Relaxed structures from a DFT study of an N vacancy near the interface of Si3N4 on the polar faces of GaN

They can include metastable forms and reference structures, such as a clean host or a free molecule. Learned potentials proposed many of the starting structures, and made any amorphous part.

A periodic cell (Ga150H42N291Si100, charge +1), relaxed in HSE06:
583
Lattice="11.0371 11.4701 0 -11.9201 11.4701 0 -0.2932 -0.2245 23.9293" pbc="T T T"
H -4.275 10.307 0.019
H 7.239 10.288 0.023
N -1.744 12.671 0.354
N 9.721 12.702 0.445
N 0.03 6.634 0.541
N -0.416 18.09 0.538
N -2.734 15.874 0.633
N -2.295 4.409 0.683
N 0.766 3.568 0.837
N 2.162 8.859 0.837
N -0.948 9.641 0.795
N -7.16 11.096 0.783
N 4.299 11.088 0.772
N 6.551 13.432 0.817
Ga -3.171 13.963 0.772
N -8.064 14.185 0.847
N 3.393 14.183 0.831
N 0.309 15.029 0.818
N -5.785 16.448 0.759
N 5.688 16.451 0.761
N 1.723 20.328 0.839
N -1.383 21.102 0.79
N 3.057 5.776 0.887
N -3.176 7.359 0.928
N -6.217 8.079 0.899
N 5.264 8.078 0.898
N -10.23 11.904 0.864
N 1.234 11.904 0.864
N 2.608 17.245 0.881
N -3.614 18.806 0.932
N -4.068 10.406 1.002
N 7.416 10.393 1.009
N -4.894 13.454 0.955
Ga -2.257 10.969 1.313
Ga 9.228 10.971 1.317
Ga -0.045 13.152 1.348
Ga 8.297 13.97 1.252
Ga 0.403 1.682 1.362
Ga -0.528 4.877 1.415
Ga 4.751 6.267 1.42
Ga 1.779 7.03 1.368
Ga -1.346 7.84 1.353
Ga 0.836 10.18 1.395
Ga 6.087 11.736 1.447
Ga 2.93 12.372 1.449
Ga 5.248 14.642 1.406
Ga -6.237 14.674 1.445
Ga -0.968 16.338 1.409
Ga 4.308 17.728 1.415
Ga 1.336 18.499 1.37
Ga -1.787 19.308 1.351
Ga 0.396 21.653 1.395
Ga 2.581 4.084 1.471
Ga -3.635 5.56 1.457
Ga -7.564 9.339 1.496
Ga 3.914 9.339 1.492
Ga -5.387 11.723 1.48
Ga -8.543 12.373 1.461
Ga 2.14 15.55 1.46
Ga -4.073 17.012 1.461
Ga -4.482 8.611 1.56
Ga 7.001 8.606 1.562
N 0.351 1.743 3.339
N -0.515 4.838 3.337
N -1.383 7.864 3.315
N 9.214 10.933 3.297
N -2.287 10.995 3.295
N -0.15 13.223 3.327
N 8.352 13.975 3.269
N -0.996 16.268 3.332
N -1.822 19.304 3.312
N 2.572 3.999 3.412
N -3.609 5.552 3.378
N 4.817 6.31 3.388
N 1.686 7.092 3.353
N -7.574 9.366 3.415
N 3.903 9.362 3.411
N 0.799 10.128 3.365
N -5.384 11.683 3.424
N 6.083 11.658 3.4
N -8.446 12.418 3.412
N 3.012 12.419 3.401
N -6.255 14.725 3.396
N 5.203 14.729 3.367
N 2.111 15.464 3.402
N -4.035 16.961 3.381
N 4.366 17.786 3.385
N 1.231 18.547 3.353
N 0.366 21.589 3.367
N -4.481 8.621 3.464
N 7.005 8.591 3.465
Ga 0.797 3.511 4
Ga -2.272 4.268 3.981
Ga 3.019 5.808 3.985
Ga -0.06 6.609 4.018
Ga -3.134 7.335 4.02
Ga 2.113 8.864 4.024
Ga -0.962 9.667 3.981
Ga -4.03 10.427 4.024
Ga 7.45 10.417 4.007
Ga -10.246 11.919 3.989
Ga 1.215 11.926 3.983
Ga 9.644 12.705 3.992
Ga -1.892 12.764 4.032
Ga -4.929 13.464 4.033
Ga 6.565 13.462 3.954
Ga -8.031 14.199 4.047
Ga 3.451 14.202 4.027
Ga 0.348 14.977 3.999
Ga -2.734 15.645 4.021
Ga -5.821 16.502 4.04
Ga 5.655 16.497 4.02
Ga 2.574 17.271 3.98
Ga -0.514 18.053 4.019
Ga -3.567 18.778 4.021
Ga 1.669 20.324 4.025
Ga -1.398 21.11 3.979
Ga -6.256 8.08 4.061
Ga 5.224 8.082 4.061
Ga -7.149 11.155 4.074
Ga 4.332 11.158 4.055
N -2.269 4.273 5.931
N 3.016 5.804 5.948
N -0.963 9.653 5.936
N 6.561 13.453 5.925
N 2.574 17.27 5.944
N -1.399 21.109 5.936
N -1.391 1.219 5.954
N 0.803 3.51 5.954
N -0.073 6.584 5.962
N -3.142 7.343 5.958
N -6.258 8.092 5.992
N 5.22 8.093 5.992
N 2.122 8.876 5.97
N -4.032 10.412 5.968
N 7.448 10.407 5.957
N -7.142 11.155 6.009
N 4.334 11.158 5.996
N -10.238 11.924 5.961
N 1.232 11.931 5.954
N -1.842 12.696 5.982
N -4.926 13.453 5.976
N -8.025 14.21 5.99
N 3.453 14.21 5.974
N 0.359 14.977 5.951
N -2.715 15.734 5.962
N -5.811 16.5 5.974
N 5.668 16.5 5.96
N -0.517 18.041 5.961
N -3.583 18.802 5.958
N 1.681 20.339 5.97
Ga 0.373 1.729 6.624
Ga -2.721 2.49 6.583
Ga 2.567 4.024 6.606
Ga -0.506 4.788 6.592
Ga -3.6 5.549 6.565
Ga 4.775 6.301 6.608
Ga 1.705 7.085 6.595
Ga -1.383 7.877 6.603
Ga -4.482 8.618 6.585
Ga 6.999 8.62 6.578
Ga -7.593 9.363 6.619
Ga 3.888 9.37 6.613
Ga -10.677 10.146 6.622
Ga 0.801 10.152 6.621
Ga -2.273 10.906 6.628
Ga 9.209 10.907 6.61
Ga -5.372 11.663 6.627
Ga 6.112 11.675 6.596
Ga -8.484 12.431 6.634
Ga 2.997 12.434 6.619
Ga -0.066 13.202 6.635
Ga -3.167 13.96 6.628
Ga -6.265 14.72 6.62
Ga 5.227 14.709 6.589
Ga 2.13 15.49 6.6
Ga -0.943 16.253 6.604
Ga -4.045 17.021 6.582
Ga 4.336 17.764 6.6
Ga 1.264 18.548 6.594
Ga -1.824 19.341 6.605
N -2.724 2.495 8.535
N -0.491 4.789 8.542
N -3.603 5.563 8.5
N -6.695 6.285 8.545
N 1.712 7.086 8.535
N -4.487 8.625 8.525
N 6.993 8.623 8.52
N 5.221 14.704 8.539
N -4.046 17.031 8.513
N 1.27 18.553 8.534
N 0.384 1.726 8.595
N 2.572 4.017 8.561
N 4.784 6.286 8.551
N -1.375 7.903 8.55
N -7.592 9.352 8.555
N 3.888 9.354 8.55
N -10.668 10.144 8.59
N 0.81 10.146 8.589
N -2.271 10.907 8.581
N 9.21 10.905 8.569
N -5.379 11.659 8.578
N 6.102 11.661 8.557
N -8.479 12.433 8.584
N 2.999 12.433 8.573
N -0.058 13.196 8.601
N -3.169 13.964 8.566
N -6.26 14.706 8.561
N 2.13 15.486 8.556
N -0.933 16.256 8.55
N -1.816 19.369 8.551
Ga -2.278 4.298 9.128
Ga -0.059 6.599 9.14
Ga -3.148 7.35 9.124
Ga -6.25 8.077 9.145
Ga 5.23 8.08 9.144
Ga -2.719 15.771 9.144
Ga -0.499 18.068 9.144
Ga -3.59 18.823 9.128
Ga -1.397 1.225 9.193
Ga 0.828 3.512 9.242
Ga -5.355 5.013 9.157
Ga 3.008 5.799 9.204
Ga -9.352 8.854 9.223
Ga 2.13 8.857 9.22
Ga -4.04 10.391 9.203
Ga 7.439 10.395 9.188
Ga -7.168 11.135 9.189
Ga 4.316 11.139 9.176
Ga -1.836 12.693 9.209
Ga -4.937 13.445 9.207
Ga 6.548 13.446 9.186
Ga -8.033 14.218 9.228
Ga 3.452 14.217 9.214
Ga 0.39 14.982 9.248
Ga -5.798 16.487 9.171
Ga 2.568 17.267 9.2
Ga -0.936 9.675 9.29
Ga -10.221 11.908 9.285
Ga 1.262 11.909 9.284
Ga -1.379 21.146 9.285
N -3.136 7.372 11.038
N -3.578 18.843 11.041
N -1.417 1.24 11.132
N -2.281 4.336 11.051
N -5.338 4.979 11.107
N 3.004 5.8 11.148
N -0.062 6.631 11.059
N -6.234 8.041 11.08
N 5.246 8.041 11.079
N -7.202 11.086 11.122
N 4.279 11.087 11.111
N -1.858 12.709 11.145
N -2.722 15.808 11.063
N -5.78 16.449 11.118
N 2.563 17.27 11.145
N -0.503 18.101 11.062
N 0.827 3.526 11.237
N -9.336 8.828 11.179
N 2.145 8.828 11.176
N -4.052 10.39 11.169
N 7.428 10.39 11.157
N -4.931 13.428 11.169
N 6.55 13.428 11.152
N -8.028 14.223 11.179
N 3.453 14.223 11.168
N 0.387 14.996 11.24
N -0.926 9.738 11.32
N -10.206 11.892 11.262
N 1.275 11.893 11.261
N -1.369 21.208 11.316
Ga -2.706 2.561 11.696
Ga -0.52 4.864 11.653
Ga -3.608 5.617 11.716
Ga -6.681 6.245 11.707
Ga 4.795 6.247 11.712
Ga -1.39 7.891 11.735
Ga -4.482 8.579 11.709
Ga 6.997 8.583 11.707
Ga 3.93 9.276 11.748
Ga -5.448 11.622 11.726
Ga 6.034 11.624 11.715
Ga -3.148 14.031 11.705
Ga -0.959 16.334 11.659
Ga -4.05 17.09 11.724
Ga -1.831 19.363 11.735
Ga 0.35 1.709 11.846
Ga 1.672 7.049 11.817
Ga -7.551 9.273 11.751
Ga -6.258 14.683 11.784
Ga 5.224 14.682 11.771
Ga 1.232 18.518 11.819
Ga 2.602 4.05 11.927
Ga -2.352 10.996 11.872
Ga 9.126 10.998 11.862
Ga -8.435 12.427 11.869
Ga 3.049 12.428 11.861
Ga -0.087 13.178 11.85
Ga 2.165 15.519 11.923
Ga -10.552 10.1 12.007
Ga 0.93 10.1 12.005
H 0.21 1.518 13.39
H 3.303 12.579 13.443
H -0.226 12.987 13.394
N -2.53 2.945 13.548
N 5.67 11.479 13.55
H -8.184 12.577 13.451
N -0.681 5.191 13.586
N -3.393 5.765 13.631
N -6.459 6.089 13.601
N 5.018 6.088 13.607
N -1.485 7.807 13.631
N -4.496 8.269 13.597
N 6.985 8.27 13.596
N -5.813 11.481 13.56
N -2.974 14.418 13.554
N -1.121 16.664 13.591
N -3.833 17.239 13.638
N -1.924 19.28 13.631
N 1.398 7.125 13.74
N -7.422 8.669 13.743
N 4.062 8.666 13.741
N 0.958 18.596 13.741
N 2.95 4.272 13.804
N 2.514 15.743 13.799
N -2.893 11.466 13.941
N 8.589 11.464 13.935
N -6.344 14.593 13.879
N 5.139 14.593 13.869
H -0.014 4.529 14.008
N -9.912 9.81 13.96
N 1.578 9.807 13.95
H -0.453 16.002 14.012
Si -2.322 4.566 14.078
H -7.213 9.602 14.126
H 4.267 9.6 14.125
H -5.374 14.848 14.095
H 6.11 14.846 14.084
Si -2.762 16.038 14.083
Si -3.079 7.405 14.15
Si -5.984 7.597 14.194
Si 5.499 7.597 14.195
Si -3.518 18.88 14.152
Si -0.22 6.827 14.264
Si -0.66 18.301 14.264
Si -7.368 16.109 14.364
Si 4.117 16.108 14.358
H 0.456 2.654 14.466
Si 2.387 8.328 14.478
H -2.153 10.971 14.489
H 9.328 10.969 14.482
H 0.024 14.127 14.459
Si 1.94 19.804 14.482
Si -4.515 11.179 14.627
Si 6.966 11.176 14.619
Si -6.306 12.806 14.594
Si 5.175 12.803 14.584
Si -3.075 13.184 14.716
Si 8.405 13.182 14.712
N 0.558 3.396 15.161
Si 0.916 10.594 15.242
N 0.125 14.865 15.158
Si 2.179 3.907 15.275
Si -10.576 10.597 15.254
N -4.653 12.842 15.295
N 6.826 12.84 15.286
Si 1.746 15.378 15.272
N -10.391 12.273 15.511
N 1.101 12.271 15.497
N -2.271 4.319 15.745
N -0.787 10.645 15.658
N -2.706 15.789 15.748
N -1.24 22.117 15.678
N 2.939 14.212 15.848
N -1.371 1.834 15.909
N -5.786 7.643 15.905
N 5.701 7.641 15.906
N -3.011 7.846 15.857
N -4.886 10.17 15.929
N 6.595 10.17 15.925
N -7.256 11.938 15.911
N 4.229 11.935 15.903
N -1.805 13.303 15.903
N -8.549 14.21 15.854
N -3.447 19.324 15.858
N -0.39 6.776 16.013
N -0.826 18.253 16.014
N -7.217 16.299 16.094
N 4.271 16.301 16.088
Si -0.861 3.458 16.174
N -8.672 8.04 16.173
N 2.813 8.033 16.169
Si -1.294 14.927 16.169
Si -0.091 0.804 16.281
Si -0.52 12.272 16.259
Si -8.894 12.648 16.284
Si 2.596 12.648 16.274
H -2.437 5.105 16.357
N 1.95 5.25 16.408
Si -4.441 8.581 16.435
Si 7.042 8.585 16.436
H -2.862 16.578 16.36
N 1.516 16.72 16.406
Si -1.671 7.574 16.894
Si -7.1 7.927 16.9
Si 4.384 7.924 16.899
N -10.184 10.029 16.895
N 1.301 10.024 16.883
Si -6.204 10.862 16.916
Si 5.281 10.863 16.915
Si -2.108 19.051 16.895
Si -7.386 14.81 16.988
Si 4.106 14.81 16.981
H -5.505 13.522 17.071
H 5.983 13.515 17.061
Si 3.444 5.392 17.206
Si 0.493 5.746 17.155
Si 3.013 16.862 17.202
Si 0.059 17.22 17.151
Si -0.352 10.192 17.277
Si -0.799 21.668 17.296
N -7.23 9.576 17.524
N 4.253 9.574 17.519
N -0.41 4.211 17.616
Si -8.963 9.164 17.596
Si 2.52 9.159 17.59
N -0.844 15.683 17.61
N -6.229 13.828 17.726
N 5.259 13.822 17.716
H -5.107 17.522 17.843
H -4.667 6.06 17.859
N -1.163 8.909 17.921
N -9.327 12.824 17.93
N 2.161 12.826 17.919
N -1.609 20.383 17.935
N -0.138 0.313 18.004
N -0.566 11.782 17.978
N -2.074 6.432 18.095
N 4.069 6.695 18.102
N -4.393 8.764 18.15
N -2.513 17.9 18.088
N 3.627 18.168 18.102
N 3.503 4.003 18.21
N 7.091 8.766 18.151
N -5.076 11.588 18.172
N 6.414 11.587 18.171
N 3.076 15.474 18.204
H -9.884 12.088 18.335
H 1.617 12.085 18.331
N 0.609 6.743 18.588
H -3.156 13.611 18.616
N 0.169 18.215 18.588
H 8.306 13.613 18.678
Si -3.543 5.998 18.808
Si -3.984 17.465 18.794
Si -4.105 10.358 18.866
Si 7.376 10.358 18.875
Si -9.238 14.196 18.942
Si 2.25 14.199 18.93
Si -1.852 15.361 19.039
N -1.823 2.21 19.126
Si -1.413 3.892 19.053
Si -6.022 12.742 19.146
Si 5.476 12.746 19.147
N -2.267 13.676 19.101
N -3.117 4.432 19.345
N -9.362 8.848 19.335
N 2.12 8.842 19.325
N -3.56 15.896 19.333
Si -1.106 0.686 19.42
Si -0.904 6.513 19.377
Si -1.542 12.151 19.374
Si -1.347 17.984 19.371
N -2.489 10.672 19.461
N 8.986 10.673 19.498
Si -1.359 9.298 19.617
Si -1.802 20.771 19.632
Si -4.971 8.127 19.715
Si 6.508 8.123 19.713
Si 4.28 6.275 19.818
Si 3.842 17.747 19.821
Si 1.61 7.264 19.932
Si 1.169 18.737 19.933
N 1.318 3.031 19.978
N -6.934 11.396 19.959
N 4.554 11.402 19.951
N 0.876 14.507 19.953
N -0.541 4.977 20.08
N -8.084 13.752 20.114
N 3.382 13.76 20.12
N -0.986 16.446 20.073
N -6.485 16.361 20.178
N 4.992 16.376 20.181
N -4.415 18.329 20.247
N 2.572 5.861 20.273
N -3.973 6.87 20.259
N -1.574 7.781 20.314
N -6.577 7.927 20.269
N 4.904 7.92 20.269
N -4.83 9.757 20.311
N 6.648 9.751 20.315
N 2.128 17.332 20.269
N -2.015 19.247 20.312
Si -4.362 4.046 20.439
N -5.505 13.932 20.378
N 5.963 13.951 20.362
Si -4.812 15.515 20.419
N -9.772 11.79 20.514
N 1.715 11.787 20.49
Si 1.133 4.659 20.614
N -0.014 9.891 20.565
Si -9.754 10.063 20.577
Si 1.731 10.061 20.56
Si 0.694 16.131 20.599
N -0.46 21.36 20.588
Si -6.69 9.735 20.798
Si 4.793 9.739 20.796
Si -8.139 12.195 20.805
Si 3.347 12.197 20.794
Si -7.015 14.823 20.762
Si 4.462 14.834 20.753
Si 0.716 13.076 21.024
N -0.48 0.938 21.141
Si 1.139 1.602 21.059
H -0.371 10.7 21.082
N -0.903 12.413 21.085
H -0.819 22.173 21.104
Si -2.776 7.389 21.47
N 0.701 7.363 21.547
H 0.155 8.222 21.493
Si -3.223 18.858 21.457
H -0.284 19.693 21.499
N 0.262 18.833 21.55
N -8.329 9.888 21.672
N 3.149 9.887 21.659
H -4.33 12.405 21.846
Si -4.211 10.099 21.907
Si 7.268 10.095 21.913
N -3.545 11.779 22.053
N -4.111 4.302 22.176
N 7.933 11.751 22.152
N -4.554 15.766 22.164
N 0.779 4.831 22.325
N 8.206 8.745 22.323
N -3.256 8.768 22.326
N 0.331 16.294 22.312
N -2.365 17.51 22.346
N -1.931 6.035 22.363
N -5.937 10.148 22.399
N 5.537 10.145 22.399
Si -2.088 12.718 22.395
N -7.392 15.096 22.419
N 4.08 15.1 22.412
Si -1.666 1.258 22.505
N 1.685 2.303 22.546
N -1.351 3.034 22.529
H 7.129 12.297 22.476
N -7.832 12.409 22.481
N 3.637 12.404 22.471
N 1.236 13.765 22.524
N -1.813 14.497 22.492
H -5.987 6.116 22.563
H 5.498 6.122 22.564
Si -0.164 6.237 22.641
Si -0.598 17.706 22.638
Si -2.505 4.4 22.837
Si -2.939 15.897 22.779
Si 4.057 10.824 22.95
Si -6.134 16.193 22.934
Si 5.348 16.189 22.938
Si 0.384 3.354 23.044
Si -7.415 10.826 22.956
Si 2.992 13.872 23.038
Si -0.055 14.816 23.025
Si -8.488 13.872 23.052
H 1.922 8.636 23.746
H -1.317 9.397 23.705
H 1.486 20.103 23.748
H -1.748 20.862 23.7
H -3.517 7.286 23.848
H -6.472 7.905 23.811
H 5.01 7.909 23.81
H -3.961 18.733 23.851
